Relaxed structures: amorphous W67Ni33

A learned potential made each cell by melting and quenching, and DFT then relaxed it at 0 K.

A cell of the glass, with its volume free (33 Ni and 67 W atoms), relaxed in r2SCAN:
100
Lattice="11.2889 0 0 0 11.2889 0 0 0 11.2889" pbc="T T T"
W 5.285 2.421 0.048
Ni 7.702 9.143 0.074
W 9.942 10.5 0.178
Ni 3.081 0.809 0.32
W 9.488 7.296 0.27
W 6.563 6.9 0.357
W 7.976 2.896 0.578
W 1.791 7.462 0.554
W 7.472 0.341 0.846
Ni 1.312 2.962 1.015
Ni 1.045 10.736 0.96
W 10.584 1.687 1.062
W 11.265 5.177 1.2
Ni 2.652 4.961 1.422
W 5.513 4.646 1.557
W 3.218 9.636 1.721
W 8.099 5.244 1.813
Ni 4.032 7.051 1.761
W 4.896 0.503 1.949
W 11.064 8.607 1.994
W 5.847 9.096 1.959
W 3.76 2.822 2.343
Ni 8.106 7.723 2.338
Ni 8.632 9.983 2.347
Ni 6.53 2.377 2.483
W 1.926 1.02 2.718
Ni 8.748 1.463 2.703
Ni 10.065 6.439 2.85
W 1.517 6.711 3.007
Ni 6.108 6.644 3.063
W 10.853 11.096 3.093
Ni 9.649 3.92 3.28
Ni 6.748 11.123 3.321
W 1.089 3.776 3.425
W 3.848 5.282 3.566
Ni 1.536 9.672 3.765
W 3.778 7.999 4.139
W 4.033 10.657 4.178
Ni 5.31 1.575 4.335
W 5.989 4.12 4.276
W 9.7 8.392 4.49
W 7.029 8.741 4.45
W 8.228 5.938 4.616
W 10.538 1.873 4.665
W 8.769 11.04 4.681
W 7.834 2.471 4.849
Ni 10.92 5.558 4.826
W 3.288 2.787 4.973
W 1.582 0.791 5.293
W 2.205 5.431 5.403
W 0.853 7.861 5.39
W 5.51 6.538 5.512
Ni 6.557 0.003 5.708
Ni 9.558 3.909 5.901
Ni 0.771 3.472 6.05
Ni 2.578 9.628 6.02
W 10.849 10.402 6.138
W 5.392 9.127 6.395
W 4.085 0.415 6.523
Ni 4.479 4.54 6.515
W 5.854 2.362 6.834
W 7.185 4.769 6.928
W 9.686 7.209 6.876
W 3.146 7.337 6.87
Ni 7.265 7.392 6.932
W 8.344 9.72 7.016
W 8.403 1.293 7.239
W 0.534 5.817 7.322
W 11.006 1.73 7.481
W 2.456 2.473 7.675
W 1.71 11.195 7.899
W 0.66 8.723 7.96
Ni 6.097 11.072 8.042
Ni 9.692 4.542 8.12
W 2.75 4.914 8.305
W 3.898 9.499 8.36
W 5.336 6.508 8.49
Ni 10.494 10.793 8.738
Ni 7.781 3.505 8.949
W 5.083 3.751 8.887
W 6.614 8.711 9.039
W 4.07 1.037 9.131
W 8.137 6.262 9.198
W 0.351 3.592 9.342
W 2.357 7.295 9.328
Ni 9.369 8.633 9.269
Ni 6.702 1.572 9.542
W 8.101 10.876 9.519
W 10.861 6.467 9.579
W 9.509 1.833 9.838
W 0.923 1.047 10.162
W 2.462 10.019 10.359
W 2.866 3.114 10.499
Ni 6.659 4.721 10.539
Ni 0.208 8.902 10.49
Ni 1.585 5.236 10.648
Ni 9.453 4.498 10.672
W 5.336 10.716 10.749
W 4.098 5.607 10.783
W 4.549 8.232 10.819

A cell of the glass, with its volume free (33 Ni and 67 W atoms), relaxed in r2SCAN:
100
Lattice="11.2806 0 0 0 11.2806 0 0 0 11.2806" pbc="T T T"
W 7.39 9.544 0.039
W 5.608 4.701 0.263
Ni 5.92 7.507 0.259
W 1.774 2.699 0.591
W 3.552 6.982 0.642
Ni 10.909 1.158 0.807
W 8.07 4.028 0.878
Ni 10.163 6.017 0.954
Ni 4.841 9.539 1.119
W 8.426 1.373 1.228
W 1.272 5.391 1.171
Ni 3.576 0.275 1.371
Ni 3.602 4.434 1.609
W 0.682 8.105 1.571
W 9.685 10.138 1.554
W 10.557 3.513 1.716
W 5.961 2.003 1.869
Ni 6.947 6.222 1.946
W 1.212 10.915 1.934
Ni 6.982 10.858 1.973
W 8.916 7.754 2.207
Ni 4.77 6.287 2.724
W 3.51 2.324 2.773
W 6.052 8.378 2.808
W 3.081 9.021 2.795
Ni 0.939 1.882 2.954
Ni 2.467 6.492 3.014
Ni 8.367 2.816 3.245
Ni 1.624 4.135 3.157
W 6.118 4.288 3.253
W 8.809 5.234 3.312
W 9.953 0.852 3.36
W 11.207 6.249 3.458
W 5.155 10.945 3.524
W 11.12 9.349 3.766
W 8.065 9.683 3.933
W 2.691 0.133 4.156
Ni 3.777 4.56 4.346
W 10.809 3.568 4.402
W 7.348 0.914 4.469
Ni 9.343 7.501 4.581
Ni 1.69 7.974 4.635
W 6.826 6.511 4.688
W 5.185 2.359 4.791
W 4.099 6.873 5.001
W 2.259 2.79 5.202
W 0.433 0.861 5.309
Ni 5.955 8.955 5.318
Ni 7.662 3.871 5.357
W 1.426 5.5 5.432
W 3.589 9.41 5.711
W 9.785 10.481 5.852
W 9.326 2.041 6.036
Ni 4.985 0.289 6.068
W 9.663 5.342 6.216
Ni 1.13 9.751 6.195
W 11.018 7.626 6.33
W 5.625 4.699 6.398
W 8.114 8.209 6.48
W 7.317 10.824 6.765
Ni 2.301 7.581 6.893
W 2.577 0.742 6.986
Ni 4.19 2.572 6.977
W 0.499 3.116 7.06
W 6.749 2.101 7.184
Ni 4.982 7.433 7.209
W 3.227 5.028 7.286
Ni 7.312 6.125 7.327
Ni 5.369 9.707 7.633
W 0.202 0.1 8.024
W 0.8 5.549 8.193
Ni 9.844 3.8 8.345
W 9.053 1.303 8.42
W 9.423 9.643 8.43
W 2.758 9.876 8.351
W 9.64 6.627 8.65
W 0.534 8.48 8.672
W 4.748 0.825 8.804
W 2.393 2.766 8.905
W 5.038 3.549 9.04
W 7.284 8.15 9.021
W 7.642 4.415 9.123
W 2.968 7.275 9.203
W 5.388 6.156 9.281
Ni 7.058 10.971 9.263
Ni 0.197 1.811 9.823
W 4.882 9.25 9.946
W 2.543 0.477 10.273
W 6.837 2.098 10.355
W 11.123 4.355 10.4
W 2.853 4.882 10.363
Ni 9.169 0.005 10.537
Ni 9.388 2.559 10.53
Ni 0.629 6.826 10.529
W 0.246 10.38 10.591
W 9.806 8.307 10.824
W 7.95 6.333 10.888
Ni 5.555 0.172 11.197
Ni 4.213 2.422 11.233
W 2.443 9.175 11.209

A cell of the glass, with its volume free (33 Ni and 67 W atoms), relaxed in r2SCAN:
100
Lattice="11.2727 0 0 0 11.2727 0 0 0 11.2727" pbc="T T T"
W 1.849 5.342 0.131
Ni 0.032 1.453 0.244
W 4.974 11.169 0.333
W 4.29 7.132 0.421
W 2.179 2.59 0.463
W 7.182 6.612 0.566
W 8.931 2.058 0.864
Ni 4.736 2.342 0.874
Ni 9.166 4.806 1.222
W 3.288 9.367 1.249
W 6.754 3.838 1.303
W 0.271 9.37 1.611
W 0.156 6.366 1.7
W 6.228 9.311 1.659
W 0.008 3.596 1.786
W 8.969 10.382 1.928
W 1.976 0.351 2.123
W 3.411 4.265 2.181
W 6.501 1.089 2.299
W 9.196 7.44 2.257
Ni 10.762 1.026 2.458
W 5.458 5.971 2.463
W 2.518 7.049 2.528
Ni 3.864 1.825 2.901
Ni 7.742 5.464 3.117
W 8.491 3.091 3.154
Ni 4.406 10.766 3.153
Ni 1.507 2.553 3.283
Ni 7.147 7.863 3.426
Ni 5.737 3.395 3.607
Ni 10.123 5.114 3.581
Ni 8.706 0.662 3.678
W 2.216 9.575 3.739
W 4.671 8.158 3.79
W 1.354 5.073 4.073
W 0.023 7.764 4.08
W 6.729 10.409 4.112
Ni 8.99 9.236 4.295
W 11.099 10.674 4.289
Ni 3.962 5.623 4.431
W 10.405 2.153 4.714
Ni 3.349 3.318 4.709
W 2.451 0.785 4.894
Ni 6.34 6.148 4.906
W 8.927 6.863 5.019
W 4.915 1.209 5.161
W 2.368 7.426 5.278
W 8.181 4.36 5.495
W 7.371 1.906 5.56
Ni 1.166 3.081 5.614
Ni 10.538 4.509 5.814
W 4.277 9.644 5.885
W 5.357 3.99 6.016
W 6.928 8.499 5.968
W 8.916 11.088 6.036
Ni 1.678 9.874 6.14
W 10.585 9.171 6.509
W 4.603 6.847 6.611
Ni 6.368 10.965 6.588
W 0.45 0.675 6.675
W 2.63 5.081 6.732
W 0.142 6.502 6.676
W 2.928 2.459 7.19
Ni 9.049 7.293 7.32
W 9.774 2.431 7.355
W 7.018 5.934 7.449
Ni 5.451 1.812 7.596
Ni 7.402 3.39 7.838
Ni 0.457 3.93 7.78
W 1.975 8.045 7.841
W 3.185 11.246 7.752
Ni 9.468 4.998 8.128
W 7.754 0.931 8.242
Ni 5.606 8.354 8.234
Ni 10.04 11.125 8.328
W 7.983 9.401 8.447
W 5.034 4.191 8.513
Ni 0.981 10.194 8.598
Ni 0.78 5.988 9.045
W 10.58 8.253 9.021
W 5.628 10.842 8.961
W 0.857 1.588 9.146
W 3.405 6.397 9.235
W 2.363 3.903 9.318
Ni 8.159 7.013 9.411
Ni 5.925 6.361 9.647
W 3.631 9.265 9.674
W 3.843 1.618 9.815
Ni 9.477 1.647 9.844
W 7.965 4.407 10.179
W 6.499 2.19 10.295
W 10.886 3.796 10.286
Ni 6.224 8.763 10.499
W 10.554 10.548 10.639
W 10.081 6.273 10.731
W 1.373 8.027 10.776
W 1.976 11.031 10.801
W 7.62 11.074 10.943
W 4.666 4.54 11.053
W 8.78 8.678 11.175

A cell of the glass, with its volume free (33 Ni and 67 W atoms), relaxed in r2SCAN:
100
Lattice="11.275 0 0 0 11.275 0 0 0 11.275" pbc="T T T"
W 5.581 7.96 0.08
Ni 0.272 2.733 0.191
W 4.412 5.357 0.257
W 3.433 0.666 0.369
W 6.677 3.684 0.403
W 10.157 0.347 0.516
W 2.521 7.305 0.532
W 2.705 3.331 0.932
Ni 0.532 5.251 0.956
Ni 6.205 10.895 1.072
Ni 7.883 1.622 1.242
W 9.741 8.967 1.191
W 9.316 3.81 1.564
W 7.005 5.931 1.566
W 1.525 9.951 1.574
W 4.199 9.605 1.699
Ni 1.191 1.079 1.849
Ni 9.353 6.466 1.796
W 5.291 1.776 1.906
W 7.27 8.539 2.147
W 0.383 7.541 2.213
Ni 8.342 10.809 2.209
W 4.709 7.109 2.532
W 0.493 3.296 2.62
Ni 9.934 1.536 2.665
W 2.323 5.45 2.712
W 4.927 4.423 2.794
Ni 7.24 3.528 3.061
Ni 2.615 8.092 3.131
W 10.716 10.476 3.172
Ni 10.792 5.377 3.395
W 2.907 2.646 3.482
Ni 7.511 1.265 3.58
W 5.925 10.594 3.7
W 3.062 11.236 3.652
W 8.295 5.561 3.989
Ni 9.777 3.336 4.207
W 9.861 7.779 4.227
W 5.341 2.206 4.54
W 6.56 7.465 4.464
W 1.095 9.21 4.647
W 8.33 9.959 4.623
W 0.667 1.123 4.656
Ni 9.393 0.949 4.937
W 3.813 6.305 4.933
W 1.142 6.577 4.869
W 4.11 8.975 5.044
Ni 5.976 4.812 5.105
W 1.077 3.934 5.223
Ni 3.796 3.943 5.65
Ni 2.913 1.74 5.838
W 7.86 2.999 5.769
Ni 7.12 0.614 5.858
W 4.625 0.051 6.018
W 9.96 5.239 5.964
Ni 6.377 9.47 6.163
W 10.651 10.295 6.241
Ni 2.242 10.695 6.207
W 8.402 7.908 6.468
W 10.392 2.421 6.651
W 5.354 7.155 6.885
W 11.123 7.648 6.928
W 7.385 5.307 7.04
W 2.456 8.338 7.079
W 2.436 5.828 7.21
W 5.428 2.421 7.325
Ni 8.404 10.335 7.346
W 1.063 1.031 7.54
W 2.589 3.252 7.754
Ni 4.515 9.42 7.799
Ni 0.246 4.903 7.857
Ni 8.076 1.66 7.959
W 6.312 11.189 8.081
Ni 9.216 3.885 8.249
W 4.732 4.864 8.298
Ni 0.838 9.835 8.392
W 3.514 0.516 8.62
W 9.237 6.41 8.627
W 6.852 8.492 8.718
W 10.023 0.266 8.898
W 9.742 8.919 9.012
Ni 11.206 2.591 9.072
Ni 7.002 3.605 9.063
W 1 7.176 9.347
W 3.953 7.225 9.259
W 6.581 6.027 9.75
Ni 2.134 2.306 9.949
W 4.481 2.971 10.048
W 2.209 4.901 9.957
W 2.748 9.384 10.11
W 10.771 4.692 10.172
W 5.142 10.208 10.201
W 6.417 1.311 10.328
W 8.962 2.384 10.34
W 1.039 0.282 10.37
W 8.044 10.369 10.724
Ni 0.307 9.129 10.809
Ni 8.584 5.206 10.866
Ni 8.144 7.674 10.92
Ni 10.452 7.01 10.985

A cell of the glass, with its volume free (33 Ni and 67 W atoms), relaxed in r2SCAN:
100
Lattice="11.2886 0 0 0 11.2886 0 0 0 11.2886" pbc="T T T"
Ni 5.061 6.165 0.261
W 2.239 0.62 0.507
W 6.723 3.905 0.516
W 10.625 6.923 0.542
W 10.904 2.338 0.67
W 1.272 9.186 0.683
Ni 6.537 1.267 0.905
W 2.223 3.433 1.103
W 2.122 6.33 1.069
W 8.798 11.058 1.152
Ni 11.28 11.104 1.281
Ni 3.476 9.633 1.634
Ni 8.863 5.653 1.716
W 7.634 8.05 1.756
Ni 4.151 4.737 1.874
W 8.529 2.953 2.082
Ni 10.22 8.958 2.085
W 6.08 10.126 2.062
W 11.058 4.438 2.226
W 4.204 0.824 2.368
W 4.268 7.333 2.405
Ni 5.592 2.917 2.49
W 6.607 5.635 2.638
W 1.058 1.755 2.896
Ni 1.78 10.701 2.929
W 1.551 8.132 3.015
W 7.323 0.886 3.345
Ni 10.894 6.638 3.297
W 10.208 0.121 3.378
Ni 3.351 2.992 3.52
W 2.053 5.242 3.473
Ni 8.25 9.745 3.535
Ni 8.686 7.308 3.805
Ni 9.03 4.976 3.937
W 6.15 7.957 4.021
W 4.088 9.904 4.088
W 7.126 3.521 4.318
W 9.795 2.473 4.401
W 4.67 4.945 4.427
W 10.535 9.023 4.644
Ni 5.337 1.748 4.685
W 2.922 0.818 4.867
W 3.611 7.414 5.027
Ni 6.323 10.59 4.967
Ni 1.794 9.566 5.091
W 1.36 2.924 5.228
W 11.074 4.847 5.386
Ni 7.009 5.927 5.411
W 1.033 7.245 5.471
W 0.324 0.187 5.582
Ni 9.016 11.143 5.594
W 7.9 8.679 5.822
Ni 3.684 3.118 5.987
Ni 2.418 5.3 6.07
Ni 8.66 4.154 6.229
W 7.61 1.655 6.267
W 9.576 6.746 6.269
W 6.127 3.597 6.809
W 5.502 8.126 6.847
W 4.862 0.846 6.927
W 10.495 2.244 6.888
W 3.012 10.174 7.086
W 4.606 5.549 7.231
Ni 2.149 1.476 7.272
Ni 0.836 8.866 7.444
W 9.789 9.477 7.434
W 7.081 10.655 7.476
Ni 0.629 6.339 7.649
W 1.41 3.96 7.885
W 7.517 5.932 7.854
W 3.078 7.527 7.971
Ni 0.4 0.001 8.077
W 10.13 4.696 8.135
W 3.908 3.046 8.43
Ni 8.179 3.118 8.437
W 9.143 0.512 8.559
W 7.532 8.368 8.889
W 4.967 9.694 8.903
W 9.916 7.119 9.146
Ni 3.592 0.665 9.18
Ni 5.349 7.007 9.24
W 6.188 1.509 9.265
Ni 10.579 2.629 9.369
W 6.003 4.493 9.476
W 2.055 10.019 9.582
W 1.708 2.237 9.818
W 1.196 7.351 9.833
W 10.66 9.531 9.962
W 3.209 5.022 10.096
Ni 11.077 0.535 10.346
W 7.245 10.636 10.443
W 0.574 4.792 10.473
W 8.517 1.907 10.736
W 3.612 8.112 10.749
W 9.314 4.529 10.795
W 7.45 6.423 10.809
W 4.367 2.517 11.096
Ni 8.776 8.689 11.088
Ni 6.02 8.516 11.155
W 4.686 10.98 11.169

A cell of the glass, with its volume free (33 Ni and 67 W atoms), relaxed in r2SCAN:
100
Lattice="11.2888 0 0 0 11.2888 0 0 0 11.2888" pbc="T T T"
Ni 1.784 4.696 0.41
W 11.128 0.555 0.566
W 10.607 4.985 0.622
W 5.396 7.776 0.601
W 4.231 0.788 0.741
Ni 5.87 5.099 0.652
Ni 7.541 9.185 0.706
W 6.721 2.093 0.992
W 3.106 9.27 1.074
W 0.852 7.375 1.153
Ni 8.4 0.166 1.267
Ni 8.263 5.328 1.342
W 9.398 2.636 1.377
W 3.358 6.379 1.471
Ni 2.033 0.656 1.771
W 4.153 3.53 1.758
W 5.81 10.45 1.84
W 9.914 9.252 1.902
W 0.641 2.798 2.089
W 7.383 7.392 2.337
Ni 9.915 6.687 2.357
Ni 0.894 9.987 2.546
W 6.91 3.898 2.75
Ni 10.235 0.455 2.858
W 0.845 5.511 2.863
Ni 5.327 5.968 2.941
Ni 4.922 8.41 3.088
Ni 8.193 1.683 3.35
W 3.522 10.673 3.323
W 9.581 4.224 3.431
W 2.515 7.991 3.42
W 7.935 10.181 3.459
W 5.703 1.466 3.595
Ni 3.043 4.917 3.576
Ni 0.096 8.034 3.711
W 3.185 2.363 3.991
W 1.146 0.713 4.201
Ni 5.149 4.033 4.43
W 9.015 7.771 4.376
Ni 7.514 5.602 4.452
W 0.814 3.748 4.821
Ni 10.607 6.012 4.829
W 6.407 7.751 4.945
W 10.171 10.242 4.926
W 5.826 10.416 4.932
W 10.163 2.007 4.954
Ni 1.599 6.379 5.138
W 4.147 6.54 5.152
Ni 3.857 9.001 5.387
W 1.446 9.62 5.366
W 7.564 3.249 5.481
Ni 3.632 0.127 5.643
W 7.956 0.647 5.836
W 5.216 2.108 6.133
Ni 9.855 4.238 6.174
W 3.035 4.389 6.167
Ni 10.856 7.997 6.253
W 5.882 5.235 6.523
Ni 8.881 6.408 6.525
W 8.011 9.085 6.532
W 2.465 1.985 6.654
W 0.077 0.521 6.765
W 0.43 5.739 7.21
W 2.29 7.753 7.18
Ni 0.413 3.267 7.422
W 5.27 8.326 7.4
W 9.448 2.294 7.728
W 5.973 10.907 7.657
Ni 7.949 4.392 7.785
W 3.12 10.226 7.76
Ni 4.478 3.551 8.004
Ni 3.763 5.992 8.083
W 8.786 10.986 8.141
Ni 7.293 6.802 8.183
W 0.497 9.526 8.157
W 6.803 2.142 8.307
W 9.67 7.929 8.564
Ni 1.512 1.566 8.803
W 4.086 1.131 8.95
W 2.261 4.014 9.011
W 9.85 5.257 8.972
W 6.043 4.967 9.213
Ni 10.961 0.393 9.349
W 7.171 8.934 9.378
Ni 5.204 7.223 9.551
W 0.891 6.359 9.761
W 2.824 8.094 9.854
W 4.695 9.871 10.089
W 11.11 3.106 10.157
W 8.894 1.542 10.269
W 6.675 0.202 10.41
W 2.133 10.985 10.39
W 5.03 2.982 10.506
Ni 3.752 5.486 10.496
W 8.001 3.971 10.591
W 9.276 10.139 10.595
Ni 7.313 6.65 10.706
W 0.375 9.137 10.724
W 2.308 2.338 11.163
W 9.539 7.376 11.164
